Relaxed structures: Fm-3m ZrO2(111) on Fm-3m PbS(100)

5 cells of ZrO2(111) on 3 of PbS(100), with [1-21] along [001]; the film is strained by −0.7% and −4.5% in the plane and +3.2% along its normal. The learned potential PET-MAD placed the film on the substrate, for up to three pairs of terminations. DFT then relaxed up to 6 Å on each side of the interface, with the rest of the substrate held and the rest of the film rigid, and the same atoms of each slab alone.

The strained slab of Fm-3m ZrO2(111) alone (70 O and 35 Zr atoms), relaxed in r2SCAN+rVV10:
105
Lattice="4.2033 4.2033 0 -8.4066 4.2033 0 0 0 33.6" pbc="T T F"
O 0.478 0.637 6.915
O -2.044 3.159 6.915
O 1.319 4 6.915
O -4.566 5.681 6.915
O -1.203 6.522 6.915
Zr -1.51 1.171 7.76
Zr 1.852 2.012 7.76
Zr -4.032 3.693 7.76
Zr -0.67 4.534 7.76
Zr -3.192 7.056 7.76
O -3.446 1.758 8.537
O -0.083 2.598 8.537
O 3.279 3.439 8.537
O -5.968 4.279 8.537
O -2.605 5.12 8.537
O -1.531 1.151 9.961
O 1.831 1.992 9.961
O -4.053 3.673 9.961
O -0.69 4.513 9.961
O -3.212 7.035 9.961
Zr -0.123 2.559 10.743
Zr 3.24 3.4 10.743
Zr -6.008 4.241 10.743
Zr -2.645 5.081 10.743
Zr 0.718 5.922 10.743
O 0.442 0.603 11.523
O -2.08 3.125 11.523
O 1.283 3.965 11.523
O -4.602 5.647 11.523
O -1.239 6.487 11.523
O -0.163 2.521 13
O 3.2 3.361 13
O -6.047 4.202 13
O -2.685 5.043 13
O 0.678 5.883 13
Zr 0.407 0.569 13.776
Zr -2.115 3.091 13.776
Zr 1.248 3.932 13.776
Zr -4.637 5.613 13.776
Zr -1.274 6.454 13.776
O -1.544 1.138 14.551
O 1.819 1.979 14.551
O -4.066 3.66 14.551
O -0.703 4.501 14.551
O -3.225 7.023 14.551
O 0.398 0.559 16.026
O -2.124 3.081 16.026
O 1.238 3.922 16.026
O -4.646 5.603 16.026
O -1.284 6.444 16.026
Zr -1.554 1.129 16.802
Zr 1.808 1.97 16.802
Zr -4.076 3.651 16.802
Zr -0.714 4.492 16.802
Zr -3.236 7.014 16.802
O -0.143 2.539 17.577
O 3.22 3.38 17.577
O -6.028 4.221 17.577
O -2.665 5.061 17.577
O 0.698 5.902 17.577
O -1.564 1.119 19.052
O 1.799 1.96 19.052
O -4.086 3.641 19.052
O -0.723 4.482 19.052
O -3.245 7.004 19.052
Zr -0.153 2.53 19.828
Zr 3.209 3.371 19.828
Zr -6.038 4.212 19.828
Zr -2.675 5.053 19.828
Zr 0.687 5.893 19.828
O 0.417 0.578 20.603
O -2.104 3.1 20.603
O 1.258 3.941 20.603
O -4.627 5.622 20.603
O -1.264 6.463 20.603
O -0.186 2.495 22.074
O 3.176 3.336 22.074
O -6.071 4.176 22.074
O -2.708 5.017 22.074
O 0.654 5.858 22.074
Zr 0.378 0.539 22.845
Zr -2.144 3.061 22.845
Zr 1.218 3.901 22.845
Zr -4.666 5.583 22.845
Zr -1.304 6.423 22.845
O -1.575 1.106 23.626
O 1.787 1.946 23.626
O -4.097 3.628 23.626
O -0.735 4.468 23.626
O -3.257 6.99 23.626
O 0.339 0.497 25.049
O -2.183 3.019 25.049
O 1.18 3.86 25.049
O -4.705 5.541 25.049
O -1.342 6.382 25.049
Zr -1.594 1.087 25.828
Zr 1.768 1.928 25.828
Zr -4.116 3.609 25.828
Zr -0.754 4.45 25.828
Zr -3.276 6.972 25.828
O -0.219 2.46 26.676
O 3.144 3.3 26.676
O -6.103 4.141 26.676
O -2.74 4.982 26.676
O 0.622 5.822 26.676
